Relaxed structures from a DFT study of these cases:
- the Ru-F pair (Ru on Cu's site and F on Cu's site) in Cu (Fm-3m); 108-site supercell
- Ru on Cu's site in Cu (Fm-3m); 108-site supercell
- F on Cu's site in Cu (Fm-3m); 108-site supercell

They can include metastable forms, forms that only their symmetry keeps from distorting, and reference structures, such as a clean host or a free molecule. Many lattices were held, and may come from another functional. Learned potentials proposed many of the starting structures, and made any amorphous part.

A supercell with Ru in place of Cu and F in place of Cu (106 Cu, 1 F and 1 Ru atoms), relaxed in r2SCAN:
108
Lattice="0 0 10.7158 10.7158 0 0 0 10.7158 0" pbc="T T T"
Cu 1.784 1.788 0.006
Cu 5.304 1.799 0.025
Cu 8.977 1.805 0.018
Cu 0.014 3.579 0.004
Cu 3.561 3.576 0.006
Cu 7.148 3.577 0.02
Cu 1.788 5.358 0.004
Cu 5.363 5.356 0.006
Cu 8.931 5.357 0.004
Cu 0.003 7.136 0.006
Cu 3.565 7.132 0.007
Cu 7.144 7.143 0.003
Cu 1.78 8.919 0.007
Cu 5.333 8.906 0.005
Cu 8.947 8.913 0.003
Cu 0.006 10.714 0.005
Cu 3.553 10.708 0.006
Cu 8.947 0.003 1.805
Cu 0.019 1.791 1.806
Cu 3.549 1.787 1.808
Cu 7.141 1.809 1.796
Cu 1.788 3.579 1.791
Cu 5.351 3.577 1.793
Cu 8.94 3.58 1.792
Cu 0.006 5.363 1.79
Cu 3.57 5.361 1.791
Cu 7.147 5.369 1.796
Cu 1.784 7.14 1.795
Cu 5.353 7.139 1.792
Cu 8.935 7.141 1.791
Cu 0.003 8.924 1.794
Cu 3.559 8.92 1.795
Cu 7.142 8.941 1.779
Cu 1.781 10.71 1.795
Cu 5.331 10.712 1.807
Cu 1.785 1.788 3.583
Cu 5.351 1.788 3.576
Cu 8.936 1.791 3.575
Cu 0.007 3.58 3.571
Cu 3.57 3.578 3.572
Cu 7.146 3.584 3.576
Cu 1.789 5.363 3.571
Cu 5.357 5.361 3.572
Cu 8.937 5.362 3.571
Cu 0.003 7.143 3.573
Cu 3.57 7.141 3.574
Cu 7.146 7.152 3.567
Cu 1.782 8.922 3.575
Cu 5.351 8.924 3.576
Cu 8.933 8.928 3.576
Cu 0 10.712 3.58
Cu 3.564 10.708 3.581
Cu 7.142 10.715 3.574
Cu 0.01 1.789 5.348
Cu 3.563 1.786 5.35
Cu 7.145 1.787 5.345
Cu 0.007 5.364 5.35
Cu 7.148 5.373 5.345
Cu 1.789 3.58 5.351
Cu 5.353 3.574 5.353
Cu 8.944 3.575 5.351
Cu 3.573 5.362 5.352
Cu 1.788 7.144 5.351
Cu 5.356 7.144 5.356
Cu 8.936 7.146 5.355
Cu 0.002 8.927 5.354
Cu 3.567 8.923 5.354
Cu 7.144 8.92 5.35
Cu 1.783 10.71 5.356
Cu 5.36 10.709 5.361
Cu 8.925 10.713 5.361
Cu 1.786 1.79 7.133
Cu 5.316 1.775 7.113
Cu 8.971 1.78 7.117
Cu 0.009 3.579 7.135
Cu 3.571 3.575 7.138
Cu 7.151 3.638 7.085
Cu 1.79 5.361 7.132
Cu 5.351 5.363 7.141
Cu 8.947 5.365 7.14
Cu 0.008 7.143 7.136
Cu 3.567 7.141 7.136
Cu 7.146 7.14 7.136
Cu 1.783 8.923 7.137
Cu 5.348 8.919 7.141
Cu 8.938 8.923 7.141
Cu 0.008 10.71 7.138
Cu 3.558 10.705 7.138
Cu 7.143 10.69 7.143
F 7.102 2.08 8.575
Cu 0.009 1.791 8.926
Cu 3.561 1.785 8.927
Cu 1.789 3.579 8.922
Cu 5.32 3.601 8.94
Cu 8.971 3.602 8.937
Cu 0.017 5.367 8.926
Cu 3.563 5.364 8.927
Cu 7.149 5.37 8.931
Cu 1.786 7.131 8.928
Cu 5.351 7.137 8.929
Cu 8.939 7.14 8.928
Cu 0.018 8.909 8.929
Cu 3.546 8.904 8.929
Cu 7.142 8.919 8.915
Cu 1.781 10.707 8.927
Cu 5.3 10.685 8.921
Cu 8.977 10.696 8.922
Ru 7.138 0.043 10.679

A supercell with Ru in place of Cu and F in place of Cu (106 Cu, 1 F and 1 Ru atoms), relaxed in r2SCAN:
108
Lattice="0 0 10.7158 10.7158 0 0 0 10.7158 0" pbc="T T T"
Ru 7.143 0.001 0.003
Cu 10.697 0.001 0.001
Cu 1.759 1.835 0.004
Cu 5.345 1.806 0.001
Cu 8.944 1.817 0
Cu 3.572 3.579 0
Cu 7.151 3.586 0.001
Cu 1.787 5.359 -0.001
Cu 5.361 5.356 0.002
Cu 8.937 5.357 0
Cu 3.575 7.135 0.002
Cu 7.152 7.126 0.002
Cu 10.714 7.128 0
Cu 1.753 8.876 0.006
Cu 5.353 8.907 0.003
Cu 8.944 8.9 0.001
Cu 1.766 0.001 1.832
Cu 5.344 0 1.805
Cu 8.945 0.001 1.817
Cu 0.004 1.79 1.79
Cu 3.575 1.814 1.815
Cu 7.142 1.81 1.81
Cu 1.788 3.579 1.794
Cu 5.354 3.578 1.79
Cu 8.935 3.58 1.795
Cu 0.005 5.358 1.792
Cu 3.571 5.357 1.794
Cu 7.145 5.355 1.794
Cu 1.789 7.137 1.796
Cu 5.357 7.135 1.791
Cu 8.934 7.133 1.796
Cu 0.002 8.926 1.792
Cu 3.58 8.9 1.818
Cu 7.144 8.906 1.81
Cu -0.001 0 3.588
Cu 3.574 0.001 3.579
Cu 7.152 0 3.586
Cu 1.788 1.794 3.577
Cu 5.355 1.79 3.579
Cu 8.934 1.795 3.579
Cu 0.001 3.576 3.575
Cu 3.57 3.587 3.588
Cu 7.145 3.58 3.581
Cu 1.784 5.358 3.577
Cu 5.359 5.357 3.578
Cu 8.934 5.357 3.579
Cu 0.001 7.139 3.576
Cu 3.572 7.129 3.588
Cu 7.146 7.134 3.581
Cu 1.789 8.922 3.578
Cu 5.357 8.926 3.58
Cu 8.934 8.92 3.58
Cu 1.787 0 5.358
Cu 5.362 0.001 5.358
Cu 8.937 0 5.357
Cu 0.003 1.793 5.356
Cu 3.57 1.793 5.358
Cu 7.144 1.792 5.357
Cu 1.782 3.577 5.357
Cu 5.358 3.576 5.359
Cu 8.933 3.579 5.357
Cu 0 5.359 5.358
Cu 3.57 5.359 5.362
Cu 7.148 5.357 5.358
Cu 1.783 7.141 5.358
Cu 5.36 7.138 5.359
Cu 8.933 7.137 5.358
Cu 0.003 8.923 5.356
Cu 3.572 8.924 5.358
Cu 7.144 8.923 5.357
Cu 3.574 0.001 7.134
Cu 7.153 0.001 7.128
Cu 10.711 0.001 7.126
Cu 1.786 1.796 7.135
Cu 5.355 1.789 7.136
Cu 8.932 1.796 7.134
Cu 3.57 3.586 7.131
Cu 7.143 3.579 7.135
Cu 10.715 3.577 7.138
Cu 1.782 5.359 7.14
Cu 5.358 5.357 7.14
Cu 8.931 5.358 7.136
Cu -0.001 7.141 7.139
Cu 3.572 7.133 7.132
Cu 7.144 7.136 7.136
Cu 1.788 8.922 7.136
Cu 5.357 8.928 7.137
Cu 8.931 8.921 7.134
Cu 1.744 0.003 8.869
Cu 5.355 0.001 8.907
Cu 8.943 0.001 8.901
Cu 3.578 1.819 8.899
Cu 7.142 1.81 8.907
Cu 10.714 1.794 8.925
Cu 1.786 3.578 8.921
Cu 5.355 3.579 8.927
Cu 8.931 3.581 8.919
Cu 0.002 5.359 8.922
Cu 3.57 5.358 8.923
Cu 7.142 5.356 8.924
Cu 1.788 7.139 8.921
Cu 5.357 7.136 8.928
Cu 8.931 7.134 8.92
Cu 3.583 8.899 8.9
Cu 7.143 8.907 8.909
Cu 10.714 8.924 8.925
F 3.097 10.676 10.617
Cu 10.714 3.589 10.714

A supercell with Ru in place of Cu and F in place of Cu (106 Cu, 1 F and 1 Ru atoms), relaxed in r2SCAN:
108
Lattice="0 0 10.7158 10.7158 0 0 0 10.7158 0" pbc="T T T"
Cu 0.009 0.001 0
Cu 3.563 -0.001 -0.001
Ru 7.151 0.003 -0.001
Cu 1.795 1.791 0.007
Cu 5.329 1.807 0.01
Cu 3.562 3.582 0
Cu 7.144 3.586 0.004
Cu 1.787 5.358 0.001
Cu 5.352 5.362 0.003
Cu 8.937 5.371 0.012
Cu 0.012 7.136 0.001
Cu 3.564 7.138 0.003
Cu 7.142 7.138 0.003
Cu 1.788 8.926 0.002
Cu 5.336 8.911 0.002
Cu 8.952 8.898 0.014
Cu 0.011 1.791 1.786
Cu 3.567 1.792 1.792
Cu 7.141 1.809 1.802
Cu 1.786 3.578 1.788
Cu 5.349 3.584 1.792
Cu 8.938 3.581 1.788
Cu 0.01 5.356 1.789
Cu 3.567 5.361 1.79
Cu 7.142 5.36 1.79
Cu 1.789 7.139 1.79
Cu 5.349 7.138 1.793
Cu 8.938 7.136 1.796
Cu 0.013 8.923 1.792
Cu 3.564 8.922 1.792
Cu 7.14 8.905 1.809
Cu 1.786 10.714 1.788
Cu 5.333 10.711 1.807
Cu 8.954 10.713 1.801
Cu 0.01 0.003 3.576
Cu 1.795 1.789 3.565
Cu 5.344 1.791 3.57
Cu 8.94 1.789 3.571
Cu 0.006 3.571 3.573
Cu 3.567 3.577 3.575
Cu 7.146 3.583 3.573
Cu 1.786 5.357 3.573
Cu 5.351 5.36 3.575
Cu 8.937 5.364 3.566
Cu 0.007 7.139 3.576
Cu 3.568 7.141 3.573
Cu 7.144 7.136 3.581
Cu 1.787 8.925 3.574
Cu 5.35 8.922 3.58
Cu 8.938 8.915 3.569
Cu 3.564 10.714 3.579
Cu 7.145 10.71 3.569
Cu 0.022 1.788 5.347
Cu 7.106 1.79 5.305
Cu 8.943 3.6 5.332
Cu 8.946 10.688 5.331
Cu 1.784 0.001 5.358
Cu 3.566 1.79 5.354
Cu 1.782 3.573 5.36
Cu 5.353 3.578 5.359
Cu 0.005 5.354 5.361
Cu 3.567 5.358 5.355
Cu 7.147 5.357 5.356
Cu 1.785 7.14 5.355
Cu 5.354 7.139 5.356
Cu 8.938 7.139 5.356
Cu 0.008 8.927 5.36
Cu 3.566 8.925 5.355
Cu 7.147 8.926 5.356
Cu 5.353 10.713 5.36
F 8.559 1.738 6.989
Cu 1.776 1.791 7.142
Cu 5.337 1.794 7.139
Cu 0.009 3.58 7.143
Cu 3.565 3.58 7.141
Cu 7.122 3.619 7.144
Cu 1.795 5.367 7.14
Cu 5.345 5.367 7.141
Cu 8.939 5.355 7.141
Cu 0.009 7.139 7.141
Cu 3.573 7.141 7.142
Cu 7.144 7.137 7.137
Cu 1.798 8.914 7.14
Cu 5.346 8.917 7.138
Cu 8.943 8.921 7.139
Cu 0.024 10.704 7.141
Cu 3.561 10.713 7.137
Cu 7.117 10.673 7.153
Cu 1.781 0.002 8.926
Cu 5.333 0.005 8.908
Cu 0.01 1.792 8.929
Cu 3.563 1.794 8.928
Cu 7.124 1.824 8.943
Cu 1.781 3.575 8.924
Cu 5.349 3.581 8.926
Cu 8.94 3.601 8.945
Cu 0.006 5.356 8.925
Cu 3.565 5.359 8.929
Cu 7.146 5.362 8.932
Cu 1.787 7.139 8.928
Cu 5.352 7.139 8.929
Cu 8.941 7.138 8.928
Cu 0.011 8.922 8.924
Cu 3.564 8.926 8.928
Cu 7.151 8.905 8.914
Cu 8.97 10.692 8.933
Cu 8.952 1.807 10.705
Cu 0.008 3.577 10.715

A supercell with Ru in place of Cu and F in place of Cu (106 Cu, 1 F and 1 Ru atoms), relaxed in r2SCAN:
108
Lattice="0 0 10.7158 10.7158 0 0 0 10.7158 0" pbc="T T T"
Cu 1.792 1.792 0
Cu 5.37 1.768 0.002
Cu 8.962 1.792 0.002
Cu 0.011 3.577 0
Cu 3.578 3.568 0
Cu 7.146 3.568 0.002
Cu 5.353 5.352 0.001
Cu 8.939 5.359 0.001
Cu 0.015 7.137 0
Cu 3.566 7.136 0
Cu 7.124 7.11 0.006
Cu 1.774 8.926 0
Cu 5.34 8.91 0.002
Cu 3.565 10.713 0.001
Ru 7.22 10.657 0.003
Cu 10.711 10.709 0
Cu 1.778 0 1.784
Cu 5.344 0.002 1.8
Cu 0.009 1.792 1.792
Cu 3.562 1.79 1.788
Cu 7.143 1.797 1.799
Cu 1.786 3.576 1.785
Cu 5.351 3.576 1.788
Cu 8.937 3.576 1.788
Cu 0.006 5.36 1.785
Cu 3.568 5.357 1.785
Cu 7.145 5.356 1.79
Cu 1.785 7.141 1.788
Cu 5.35 7.139 1.795
Cu 8.943 7.117 1.823
Cu 0.017 8.923 1.805
Cu 3.563 8.927 1.79
Cu 8.963 0.029 1.868
Cu 7.108 8.914 1.892
Cu 0.017 0.001 3.587
Cu 3.562 0.008 3.571
Cu 7.141 0.011 3.594
Cu 1.788 1.795 3.574
Cu 5.347 1.797 3.577
Cu 8.933 1.814 3.594
Cu 0.009 3.578 3.573
Cu 3.566 3.577 3.571
Cu 7.138 3.579 3.572
Cu 8.936 5.344 3.583
Cu 1.789 5.356 3.571
Cu 5.35 5.353 3.574
Cu 0.01 7.14 3.574
Cu 3.567 7.135 3.573
Cu 7.143 7.127 3.589
Cu 1.799 8.926 3.583
Cu 5.33 8.929 3.598
Cu 8.946 8.921 3.588
Cu 1.793 0.007 5.358
Cu 5.344 0.012 5.358
Cu 8.939 0.009 5.356
Cu 0.009 1.796 5.357
Cu 3.566 1.798 5.359
Cu 7.137 1.802 5.357
Cu 1.79 3.577 5.358
Cu 5.347 3.577 5.359
Cu 8.933 3.583 5.358
Cu 0.01 5.355 5.357
Cu 3.569 5.352 5.358
Cu 7.14 5.352 5.359
Cu 1.791 7.135 5.357
Cu 5.349 7.134 5.357
Cu 8.941 7.13 5.357
Cu 0.017 8.923 5.356
Cu 3.563 8.929 5.358
Cu 7.139 8.924 5.357
Cu 0.016 0.002 7.127
Cu 3.562 0.008 7.145
Cu 7.141 0.013 7.122
Cu 1.787 1.794 7.142
Cu 5.347 1.797 7.141
Cu 8.933 1.815 7.12
Cu 0.008 3.577 7.142
Cu 3.566 3.577 7.147
Cu 7.137 3.579 7.146
Cu 8.935 5.345 7.133
Cu 1.788 5.357 7.144
Cu 5.35 5.353 7.143
Cu 0.009 7.141 7.139
Cu 3.567 7.135 7.141
Cu 7.143 7.128 7.128
Cu 1.799 8.927 7.131
Cu 5.33 8.929 7.118
Cu 8.945 8.922 7.124
Cu 8.963 0.039 8.845
Cu 7.099 8.916 8.82
Cu 1.778 0.001 8.932
Cu 5.343 0.002 8.919
Cu 0.009 1.793 8.925
Cu 3.563 1.79 8.93
Cu 7.142 1.797 8.92
Cu 1.785 3.576 8.93
Cu 5.351 3.576 8.931
Cu 8.935 3.575 8.929
Cu 0.005 5.359 8.929
Cu 3.567 5.357 8.93
Cu 7.144 5.357 8.929
Cu 1.785 7.141 8.926
Cu 5.35 7.138 8.923
Cu 8.944 7.114 8.892
Cu 0.021 8.926 8.907
Cu 3.563 8.926 8.926
F 8.585 8.852 10.649
Cu 1.793 5.352 10.714
